Relaxed crystal structures

V3Fe (Fm-3m), relaxed in r2SCAN:
{"group": "Fm-3m", "cell": {"a": 5.861}, "sites": [["Fe", "4a", 0, 0, 0], ["V", "4b", 0.5, 0.5, 0.5], ["V", "8c", 0.25, 0.25, 0.25]]}
